Relaxed point defects in Mg2TeO5 (C2/c)

Each is one defect in a periodic cell, named by the atoms that it adds and removes. Nearby atoms may have rearranged, and its site needn't be the most stable one. Unless it was free, the lattice is the bulk crystal's, which may come from another functional.

One O vacancy (Mg24O59Te12, charge +1, atomic moments summing to 0.8 μB), loosely relaxed in r2SCAN:
95
Lattice="-10.3599 0 0.0899 -2.5079 7.7297 -6.6214 -2.5079 -7.7297 -6.6214" pbc="T T T"
Te -5.019 -0.013 -13.209
O -13.96 0.702 -12.103
O -5.717 -1.007 -11.616
Mg -9.431 -0.056 -11.648
O -10.888 1.658 -11.541
Mg -12.299 -0.081 -11.405
O -7.819 0.805 -10.861
O -13.01 -1.84 -10.801
O -5.451 -3.511 -10.2
O -10.632 -0.912 -10.181
Te -11.544 -2.562 -9.887
Te -6.389 -0.05 -9.908
Te -11.536 2.583 -9.865
O -7.311 -1.639 -9.617
O -12.456 0.946 -9.559
O -7.077 3.347 -9.626
O -10.068 -3.279 -8.978
O -4.864 -0.752 -8.973
O -10.064 1.859 -8.952
O -4.835 4.4 -8.941
Mg -10.744 -5.047 -8.375
O -7.054 -4.228 -8.255
Mg -5.586 -2.523 -8.327
Mg -10.749 0.096 -8.317
Mg -10.743 5.23 -8.308
Mg -3.269 -5.067 -8.212
O -12.21 -1.632 -8.209
Mg -3.259 0.063 -8.172
O -6.984 0.967 -8.209
Mg -8.446 2.63 -8.153
O -12.187 3.505 -8.196
Mg -3.254 5.254 -8.162
Mg -8.491 -2.482 -8.125
Mg -5.567 2.754 -8.085
O -3.955 1.827 -7.586
O -9.109 4.423 -7.569
O -9.189 -5.884 -7.518
O -3.973 -3.319 -7.533
O -9.136 -0.695 -7.528
O -6.787 -6.775 -6.876
O -11.921 -4.177 -6.93
O -6.779 -1.641 -6.872
O -11.939 0.926 -6.826
O -6.778 3.526 -6.797
O -11.944 6.087 -6.832
Te -7.734 -5.141 -6.593
Te -12.862 -2.557 -6.555
Te -7.689 0.01 -6.561
Te -7.701 5.167 -6.572
Te -12.861 2.565 -6.539
O -8.665 -3.506 -6.297
O -3.438 -0.938 -6.319
O -8.607 1.651 -6.266
O -3.454 4.189 -6.343
O -8.63 6.803 -6.303
O -3.363 -6.057 -6.215
O -6.288 -4.384 -5.671
O -11.405 -1.851 -5.61
O -6.227 0.709 -5.607
O -11.417 3.306 -5.599
O -6.247 5.899 -5.633
Mg -11.959 -5.14 -5.213
Mg -4.7 -5.173 -4.976
O -3.106 -3.552 -4.967
Mg -6.94 -2.635 -5.014
Mg -12.089 -0.083 -4.967
O -3.172 1.637 -4.958
Mg -6.933 2.484 -4.985
Mg -12.104 5.063 -4.956
O -8.37 -0.928 -4.908
O -8.393 4.241 -4.927
Mg -4.644 5.046 -4.867
Mg -9.804 -2.643 -4.788
Mg -4.627 -0.134 -4.82
Mg -9.815 2.493 -4.808
O -10.497 -4.42 -4.173
O -5.265 -1.963 -4.214
O -5.31 3.278 -4.227
O -10.498 0.733 -4.148
O -8.118 -3.502 -3.551
O -2.908 -0.971 -3.589
O -8.118 1.641 -3.536
Te -3.777 -2.634 -3.283
Te -3.849 2.566 -3.292
Te -9.033 0 -3.231
O -4.751 0.908 -2.986
O -9.949 3.519 -2.968
O -9.95 -1.639 -2.937
O -7.563 -0.728 -2.321
O -2.392 1.856 -2.336
Mg -3.084 0.075 -1.74
O -4.48 -1.689 -1.627
Mg -5.968 0.087 -1.52
O -9.684 0.936 -1.534
O -1.457 -0.688 -0.937
